Relaxed structures from a DFT study of Ge on Si's site at the Frank partial of interstitial type in Si (Fd-3m)

They can include metastable forms and reference structures, such as a clean host or a free molecule. Learned potentials proposed many of the starting structures, and made any amorphous part.

The defect in the dipole's cell (GeSi623, charge -2), relaxed in r2SCAN:
624
Lattice="20.0514 -20.3168 -0.0005 20.2121 20.3168 -0.0013 0 0 15.3992" pbc="T T T"
Si 25.35 -12.393 0.02
Si 18.63 -9.755 0.018
Si 14.094 -9.148 0.003
Si 20.882 -9.012 0.039
Si 14.127 -6.756 0.042
Si 25.565 6.767 0.04
Si 18.81 9.021 0.038
Si 25.598 9.16 0.001
Si 21.061 9.765 0.016
Si 14.342 12.402 0.019
Si 25.366 -10.05 0.058
Si 27.652 -9.52 0.102
Si 27.651 -7.138 0.118
Si 20.911 -6.661 0.079
Si 29.916 -6.553 0.129
Si 23.191 -5.976 0.099
Si 16.359 -5.888 0.067
Si 23.235 -3.601 0.139
Si 16.381 -3.509 0.118
Si 11.807 -2.8 0.119
Si 18.656 -2.735 0.128
Si 21.035 2.745 0.128
Si 27.882 2.808 0.117
Si 23.31 3.52 0.117
Si 16.454 3.61 0.14
Si 23.333 5.899 0.066
Si 16.501 5.985 0.099
Si 9.775 6.564 0.131
Si 18.781 6.67 0.078
Si 12.04 7.147 0.119
Si 12.04 9.529 0.102
Si 14.326 10.059 0.058
Si 29.934 -4.155 0.173
Si 25.52 -2.894 0.167
Si 18.709 -0.364 0.192
Si 20.981 0.374 0.191
Si 14.168 2.902 0.168
Si 9.756 4.168 0.176
Si 25.502 -0.475 0.282
Si 14.18 0.484 0.281
Si 11.923 -0.288 0.424
Si 27.756 0.295 0.423
Si 8.308 -1.341 1.471
Si 31.396 1.369 1.505
Si 6.02 -1.139 1.596
Si 33.679 1.152 1.6
Si 19.744 -19.146 1.747
Si 35.85 -1.943 1.739
Si 33.742 -1.111 1.659
Si 5.956 1.123 1.653
Si 3.846 1.953 1.737
Si 37.809 1.983 1.728
Si 22.094 18.345 1.729
Si 19.946 19.157 1.746
Si 17.544 -15.99 1.834
Si 6.409 -4.777 1.838
Si 8.524 -3.637 1.84
Si 31.166 3.662 1.845
Si 33.284 4.793 1.838
Si 22.146 16.001 1.832
Si 24.112 -16.063 1.868
Si 19.742 -15.202 1.853
Si 26.437 -13.251 1.944
Si 13.051 -13.196 1.867
Si 19.737 -12.87 1.897
Si 15.236 -12.221 1.887
Si 21.975 -12.145 1.919
Si 15.249 -9.861 1.925
Si 10.796 -9.563 1.89
Si 17.481 -9.013 1.946
Si 10.87 -7.192 1.885
Si 33.334 -4.734 1.897
Si 35.631 -4.244 1.866
Si 6.358 4.739 1.897
Si 28.822 7.204 1.883
Si 22.211 9.024 1.945
Si 28.896 9.576 1.888
Si 24.442 9.874 1.923
Si 17.716 12.155 1.917
Si 24.456 12.234 1.884
Si 19.954 12.88 1.895
Si 26.641 13.211 1.864
Si 13.256 13.258 1.945
Si 19.948 15.213 1.85
Si 28.738 -10.438 2.03
Si 21.998 -9.809 1.96
Si 24.276 -9.184 1.985
Si 31.001 -7.489 2.039
Si 24.301 -6.821 2.021
Si 17.506 -6.65 1.988
Si 26.582 -6.203 2.046
Si 12.974 -6.01 1.97
Si 19.769 -5.882 2.007
Si 12.977 -3.58 2.034
Si 19.806 -3.519 2.049
Si 15.23 -2.723 2.05
Si 24.461 2.733 2.049
Si 19.885 3.529 2.049
Si 26.714 3.591 2.032
Si 19.923 5.892 2.006
Si 26.718 6.022 1.968
Si 13.11 6.213 2.047
Si 22.186 6.661 1.987
Si 15.391 6.831 2.021
Si 8.69 7.499 2.041
Si 15.416 9.194 1.985
Si 17.694 9.819 1.96
Si 10.954 10.448 2.03
Si 26.62 -3.796 2.082
Si 28.899 -3.148 2.134
Si 22.092 -2.793 2.067
Si 22.116 -0.418 2.125
Si 17.572 0.428 2.125
Si 17.598 2.803 2.067
Si 10.793 3.16 2.136
Si 13.071 3.807 2.083
Si 15.31 -0.33 2.178
Si 24.377 0.34 2.18
Si 28.807 -0.711 2.421
Si 10.883 0.723 2.424
Si 8.833 -0.068 3.333
Si 30.855 0.079 3.343
Si 5.045 -1.934 3.543
Si 34.652 1.946 3.546
Si 32.533 -1.584 3.574
Si 2.889 -1.164 3.644
Si 36.806 1.175 3.645
Si 7.158 1.595 3.572
Si 20.759 -18.344 3.677
Si 36.85 -1.14 3.662
Si 2.846 1.151 3.661
Si 18.935 18.355 3.678
Si 20.821 -16 3.773
Si 23.04 -15.263 3.795
Si 16.447 -15.222 3.766
Si 16.406 -12.898 3.808
Si 23.068 -12.949 3.84
Si 18.623 -12.096 3.826
Si 11.941 -10.222 3.816
Si 9.719 -6.539 3.8
Si 5.203 -4.224 3.753
Si 9.749 -4.153 3.788
Si 32.249 -3.871 3.817
Si 7.443 3.881 3.818
Si 29.939 4.17 3.791
Si 34.489 4.237 3.753
Si 29.97 6.555 3.801
Si 32.092 7.732 3.795
Si 27.75 10.236 3.814
Si 21.069 12.108 3.824
Si 27.811 12.599 3.793
Si 23.286 12.91 3.805
Si 16.624 12.959 3.84
Si 23.244 15.234 3.763
Si 16.651 15.274 3.794
Si 18.87 16.011 3.771
Si 25.35 -12.393 3.87
Si 25.366 -10.049 3.908
Si 18.631 -9.754 3.868
Si 14.094 -9.147 3.853
Si 20.883 -9.011 3.888
Si 14.127 -6.756 3.892
Si 20.912 -6.66 3.928
Si 23.192 -5.975 3.949
Si 16.359 -5.888 3.916
Si 23.333 5.899 3.916
Si 16.501 5.985 3.949
Si 18.781 6.67 3.928
Si 25.565 6.767 3.89
Si 18.81 9.021 3.888
Si 25.598 9.16 3.851
Si 21.061 9.766 3.866
Si 14.326 10.058 3.908
Si 14.343 12.401 3.87
Si 27.652 -9.519 3.951
Si 27.651 -7.138 3.968
Si 29.917 -6.555 3.979
Si 29.935 -4.158 4.023
Si 23.237 -3.6 3.989
Si 16.381 -3.509 3.968
Si 25.523 -2.893 4.016
Si 11.807 -2.8 3.969
Si 18.656 -2.735 3.978
Si 18.708 -0.364 4.043
Si 20.98 0.374 4.042
Si 21.035 2.745 3.977
Si 27.883 2.812 3.967
Si 14.168 2.902 4.018
Si 23.31 3.52 3.967
Si 16.454 3.61 3.99
Si 9.756 4.168 4.026
Si 9.775 6.564 3.981
Si 12.04 7.147 3.968
Si 12.04 9.529 3.951
Si 25.51 -0.474 4.13
Si 14.18 0.484 4.131
Si 11.923 -0.288 4.274
Si 27.768 0.298 4.272
Si 8.309 -1.34 5.321
Si 31.384 1.354 5.325
Si 6.021 -1.139 5.445
Si 33.672 1.15 5.446
Si 33.735 -1.112 5.503
Si 5.957 1.123 5.503
Si 19.747 -19.147 5.598
Si 35.845 -1.943 5.585
Si 3.847 1.953 5.586
Si 37.812 1.984 5.58
Si 22.096 18.345 5.579
Si 19.949 19.157 5.598
Si 24.112 -16.062 5.717
Si 17.546 -15.99 5.685
Si 19.743 -15.202 5.703
Si 13.05 -13.198 5.716
Si 19.738 -12.869 5.746
Si 15.236 -12.221 5.737
Si 10.795 -9.563 5.74
Si 10.87 -7.191 5.736
Si 6.409 -4.777 5.687
Si 33.334 -4.73 5.745
Si 35.63 -4.244 5.716
Si 8.524 -3.637 5.689
Si 31.167 3.65 5.69
Si 6.358 4.74 5.747
Si 33.282 4.79 5.687
Si 28.82 7.207 5.735
Si 28.895 9.578 5.739
Si 24.456 12.234 5.734
Si 19.954 12.88 5.745
Si 26.641 13.211 5.713
Si 19.949 15.212 5.7
Si 22.146 16.001 5.682
Si 26.437 -13.251 5.794
Si 21.975 -12.145 5.768
Si 15.249 -9.862 5.775
Si 21.999 -9.809 5.81
Si 24.276 -9.184 5.835
Si 17.481 -9.013 5.796
Si 17.507 -6.65 5.837
Si 12.974 -6.01 5.82
Si 26.717 6.023 5.819
Si 22.185 6.661 5.836
Si 22.211 9.024 5.794
Si 15.416 9.193 5.835
Si 17.694 9.819 5.81
Si 24.442 9.874 5.773
Si 17.717 12.155 5.767
Si 13.255 13.261 5.793
Si 28.738 -10.438 5.88
Si 31.001 -7.49 5.889
Si 24.301 -6.821 5.87
Si 26.582 -6.203 5.896
Si 19.77 -5.882 5.857
Si 26.62 -3.797 5.931
Si 12.977 -3.58 5.884
Si 19.806 -3.519 5.899
Si 22.093 -2.793 5.917
Si 15.229 -2.723 5.9
Si 24.461 2.733 5.898
Si 17.598 2.803 5.917
Si 19.885 3.529 5.898
Si 26.714 3.592 5.883
Si 13.071 3.807 5.933
Si 19.923 5.892 5.856
Si 13.11 6.213 5.897
Si 15.391 6.83 5.871
Si 8.69 7.5 5.891
Si 10.954 10.448 5.88
Si 28.899 -3.149 5.984
Si 22.119 -0.418 5.973
Si 15.309 -0.33 6.028
Si 24.382 0.341 6.027
Si 17.571 0.428 5.975
Si 10.792 3.16 5.986
Si 28.808 -0.712 6.272
Si 10.883 0.723 6.274
Si 8.832 -0.068 7.183
Si 30.859 0.079 7.183
Si 5.047 -1.935 7.393
Si 32.534 -1.584 7.423
Si 7.157 1.595 7.423
Si 34.648 1.946 7.392
Si 20.763 -18.344 7.526
Si 2.893 -1.164 7.494
Si 36.845 -1.14 7.509
Si 2.849 1.151 7.511
Si 36.803 1.174 7.493
Si 18.932 18.355 7.526
Si 20.822 -16 7.623
Si 23.04 -15.263 7.645
Si 16.446 -15.222 7.615
Si 5.203 -4.225 7.603
Si 9.749 -4.152 7.638
Si 29.942 4.166 7.638
Si 34.488 4.236 7.603
Si 29.971 6.552 7.649
Si 32.092 7.731 7.644
Si 27.811 12.6 7.643
Si 23.245 15.233 7.613
Si 16.651 15.274 7.644
Si 18.87 16.011 7.621
Si 16.405 -12.898 7.657
Si 23.069 -12.949 7.69
Si 25.35 -12.393 7.72
Si 18.623 -12.097 7.675
Si 11.941 -10.223 7.666
Si 18.631 -9.755 7.717
Si 14.094 -9.148 7.703
Si 20.882 -9.011 7.738
Si 14.127 -6.756 7.742
Si 9.719 -6.538 7.65
Si 32.249 -3.871 7.667
Si 7.443 3.881 7.668
Si 25.564 6.768 7.74
Si 18.81 9.021 7.738
Si 25.597 9.16 7.701
Si 21.061 9.765 7.716
Si 27.749 10.237 7.664
Si 21.069 12.107 7.673
Si 14.342 12.402 7.719
Si 23.286 12.91 7.655
Si 16.623 12.959 7.689
Si 25.366 -10.049 7.757
Si 27.652 -9.52 7.801
Si 27.651 -7.138 7.817
Si 20.912 -6.66 7.778
Si 29.916 -6.555 7.829
Si 23.192 -5.975 7.799
Si 16.359 -5.888 7.766
Si 23.237 -3.6 7.838
Si 16.381 -3.509 7.817
Si 11.807 -2.8 7.819
Si 18.656 -2.735 7.827
Si 21.035 2.745 7.827
Si 27.884 2.812 7.817
Si 23.31 3.52 7.816
Si 16.454 3.61 7.839
Si 23.333 5.899 7.765
Si 16.501 5.984 7.799
Si 9.775 6.564 7.831
Si 18.781 6.67 7.778
Si 12.04 7.147 7.818
Si 12.04 9.529 7.801
Si 14.326 10.059 7.758
Si 29.935 -4.158 7.873
Si 25.523 -2.893 7.866
Si 18.709 -0.364 7.892
Si 20.98 0.374 7.89
Si 14.168 2.902 7.867
Si 9.756 4.168 7.876
Si 25.511 -0.474 7.979
Si 14.18 0.484 7.981
Si 11.922 -0.288 8.124
Si 27.768 0.299 8.121
Si 8.308 -1.341 9.171
Si 31.385 1.353 9.167
Si 6.021 -1.139 9.296
Si 33.672 1.151 9.295
Si 19.748 -19.147 9.446
Si 35.845 -1.943 9.434
Si 33.735 -1.112 9.353
Si 5.957 1.123 9.353
Si 3.847 1.953 9.437
Si 37.814 1.984 9.426
Si 22.097 18.344 9.427
Si 19.95 19.157 9.444
Si 17.546 -15.99 9.534
Si 6.409 -4.777 9.538
Si 8.524 -3.637 9.54
Si 31.167 3.649 9.539
Si 33.282 4.789 9.537
Si 19.949 15.212 9.55
Si 22.146 16.001 9.532
Si 24.112 -16.063 9.567
Si 19.743 -15.202 9.552
Si 26.437 -13.252 9.644
Si 13.05 -13.199 9.566
Si 19.738 -12.869 9.596
Si 15.235 -12.222 9.586
Si 21.975 -12.145 9.618
Si 15.249 -9.862 9.624
Si 10.795 -9.563 9.59
Si 17.481 -9.013 9.646
Si 10.87 -7.192 9.585
Si 33.333 -4.73 9.595
Si 35.63 -4.244 9.566
Si 6.358 4.739 9.596
Si 28.82 7.207 9.583
Si 22.211 9.024 9.644
Si 28.895 9.578 9.588
Si 24.442 9.874 9.623
Si 17.717 12.155 9.617
Si 24.456 12.234 9.584
Si 19.954 12.88 9.594
Si 26.641 13.211 9.564
Si 13.255 13.261 9.643
Si 28.738 -10.438 9.73
Si 21.998 -9.809 9.66
Si 24.276 -9.184 9.684
Si 31.001 -7.49 9.738
Si 24.3 -6.822 9.72
Si 17.506 -6.651 9.687
Si 26.582 -6.204 9.746
Si 12.974 -6.01 9.67
Si 19.769 -5.883 9.706
Si 12.977 -3.58 9.734
Si 19.806 -3.519 9.748
Si 15.23 -2.723 9.749
Si 24.461 2.733 9.748
Si 19.885 3.529 9.748
Si 26.713 3.592 9.731
Si 19.923 5.892 9.706
Si 26.717 6.023 9.668
Si 13.11 6.213 9.746
Si 22.185 6.661 9.686
Si 15.391 6.83 9.72
Si 8.69 7.499 9.74
Si 15.416 9.193 9.684
Si 17.694 9.819 9.66
Si 10.954 10.447 9.729
Si 26.619 -3.797 9.781
Si 28.898 -3.15 9.832
Si 22.092 -2.794 9.766
Si 22.117 -0.418 9.822
Si 17.572 0.428 9.824
Si 17.598 2.803 9.767
Si 10.792 3.16 9.836
Si 13.071 3.806 9.783
Si 15.309 -0.33 9.878
Si 24.378 0.34 9.875
Si 28.807 -0.712 10.12
Si 10.883 0.723 10.124
Si 8.833 -0.068 11.033
Si 30.858 0.08 11.026
Si 5.045 -1.934 11.243
Si 34.654 1.945 11.239
Si 32.532 -1.585 11.271
Si 2.889 -1.164 11.344
Si 36.808 1.174 11.34
Si 7.157 1.595 11.273
Si 20.76 -18.344 11.377
Si 36.852 -1.14 11.355
Si 2.846 1.151 11.361
Si 18.937 18.354 11.373
Si 20.821 -16 11.473
Si 23.04 -15.264 11.495
Si 16.447 -15.222 11.465
Si 16.405 -12.899 11.507
Si 23.068 -12.95 11.54
Si 18.623 -12.097 11.525
Si 11.941 -10.223 11.515
Si 9.719 -6.539 11.5
Si 5.203 -4.225 11.453
Si 9.749 -4.153 11.488
Si 32.247 -3.872 11.517
Si 7.443 3.881 11.518
Si 29.94 4.168 11.486
Si 34.489 4.235 11.452
Si 29.97 6.553 11.497
Si 32.092 7.731 11.493
Si 27.75 10.236 11.514
Si 21.069 12.107 11.523
Si 27.811 12.599 11.493
Si 23.286 12.91 11.505
Si 16.623 12.959 11.539
Si 23.245 15.234 11.463
Si 16.652 15.273 11.494
Si 18.87 16.01 11.47
Si 25.35 -12.393 11.569
Si 25.366 -10.05 11.607
Si 18.63 -9.755 11.567
Si 14.093 -9.148 11.552
Si 20.882 -9.012 11.588
Si 14.127 -6.756 11.591
Si 20.911 -6.661 11.628
Si 23.191 -5.976 11.648
Si 16.359 -5.888 11.616
Si 23.333 5.899 11.615
Si 16.501 5.985 11.649
Si 18.781 6.67 11.628
Si 25.564 6.768 11.59
Si 18.81 9.021 11.588
Si 25.598 9.16 11.551
Si 21.061 9.765 11.566
Si 14.326 10.058 11.607
Si 14.343 12.401 11.568
Si 27.652 -9.52 11.651
Si 27.65 -7.139 11.667
Si 29.915 -6.556 11.679
Si 29.933 -4.16 11.721
Si 23.235 -3.601 11.688
Si 16.381 -3.509 11.667
Si 25.52 -2.894 11.715
Si 11.807 -2.8 11.668
Si 18.656 -2.735 11.677
Si 18.709 -0.364 11.741
Si 20.981 0.374 11.74
Si 21.035 2.745 11.677
Si 27.882 2.812 11.666
Si 14.168 2.902 11.717
Si 23.31 3.52 11.666
Si 16.454 3.61 11.689
Si 9.756 4.168 11.726
Si 9.775 6.564 11.681
Si 12.04 7.147 11.668
Si 12.04 9.529 11.651
Si 25.504 -0.475 11.826
Si 14.18 0.484 11.831
Si 11.923 -0.288 11.974
Si 27.758 0.298 11.964
Si 8.308 -1.341 13.021
Si 31.397 1.366 12.994
Si 6.02 -1.139 13.146
Si 33.677 1.148 13.139
Si 33.742 -1.115 13.196
Si 5.956 1.123 13.203
Si 19.745 -19.147 13.297
Si 35.852 -1.943 13.28
Si 3.846 1.953 13.286
Si 37.81 1.983 13.279
Si 22.094 18.345 13.278
Si 19.947 19.157 13.296
Si 24.112 -16.063 13.417
Si 17.545 -15.991 13.384
Si 19.742 -15.202 13.402
Si 13.051 -13.197 13.415
Si 19.737 -12.87 13.446
Si 15.236 -12.221 13.436
Si 10.796 -9.564 13.439
Si 10.87 -7.192 13.435
Si 6.409 -4.777 13.387
Si 33.334 -4.733 13.443
Si 35.631 -4.244 13.415
Si 8.524 -3.637 13.389
Si 31.168 3.654 13.385
Si 6.358 4.739 13.446
Si 33.283 4.792 13.385
Si 28.822 7.204 13.434
Si 28.896 9.576 13.438
Si 24.456 12.234 13.434
Si 19.954 12.88 13.445
Si 26.641 13.211 13.414
Si 19.948 15.213 13.4
Si 22.146 16.001 13.382
Si 26.437 -13.251 13.493
Si 21.974 -12.146 13.468
Si 15.249 -9.861 13.474
Si 21.997 -9.81 13.51
Si 24.275 -9.186 13.534
Si 17.481 -9.013 13.495
Si 17.506 -6.65 13.537
Si 12.974 -6.01 13.52
Si 26.717 6.022 13.518
Si 22.185 6.661 13.536
Si 22.211 9.024 13.494
Si 15.416 9.193 13.534
Si 17.694 9.819 13.509
Si 24.442 9.873 13.472
Si 17.716 12.155 13.467
Si 13.255 13.258 13.491
Si 28.738 -10.438 13.579
Si 31.001 -7.49 13.588
Si 24.298 -6.824 13.57
Si 26.579 -6.207 13.596
Si 19.769 -5.883 13.556
Si 26.614 -3.801 13.631
Si 12.977 -3.58 13.583
Si 19.806 -3.519 13.598
Si 22.092 -2.793 13.616
Si 15.23 -2.723 13.599
Si 24.461 2.733 13.598
Si 17.598 2.803 13.617
Si 19.885 3.529 13.598
Si 26.713 3.592 13.582
Si 13.071 3.807 13.633
Si 19.923 5.892 13.556
Si 13.11 6.213 13.596
Si 15.391 6.83 13.57
Si 8.69 7.499 13.59
Si 10.954 10.448 13.58
Si 28.892 -3.156 13.68
Si 22.117 -0.418 13.672
Si 15.31 -0.33 13.728
Si 24.379 0.34 13.726
Si 17.572 0.428 13.674
Si 10.792 3.16 13.686
Si 28.766 -0.725 13.964
Si 10.883 0.723 13.974
Si 8.832 -0.068 14.883
Ge 30.852 0.075 14.89
Si 5.045 -1.934 15.093
Si 32.568 -1.605 15.123
Si 7.157 1.595 15.122
Si 34.644 1.947 15.09
Si 20.76 -18.344 15.226
Si 2.89 -1.164 15.194
Si 36.844 -1.14 15.208
Si 2.846 1.151 15.211
Si 36.799 1.175 15.192
Si 18.931 18.356 15.225
Si 20.821 -16 15.322
Si 23.04 -15.264 15.345
Si 16.445 -15.222 15.315
Si 5.203 -4.225 15.303
Si 9.749 -4.153 15.337
Si 29.942 4.161 15.337
Si 34.486 4.237 15.302
Si 29.972 6.549 15.348
Si 32.092 7.73 15.343
Si 27.811 12.599 15.343
Si 23.244 15.234 15.312
Si 16.651 15.274 15.343
Si 18.869 16.011 15.32
Si 16.405 -12.898 15.357
Si 23.068 -12.949 15.39
Si 18.622 -12.097 15.375
Si 11.941 -10.224 15.365
Si 9.719 -6.539 15.35
Si 32.251 -3.882 15.367
Si 7.443 3.881 15.368
Si 27.75 10.236 15.364
Si 21.069 12.107 15.373
Si 23.286 12.91 15.355
Si 16.623 12.959 15.389
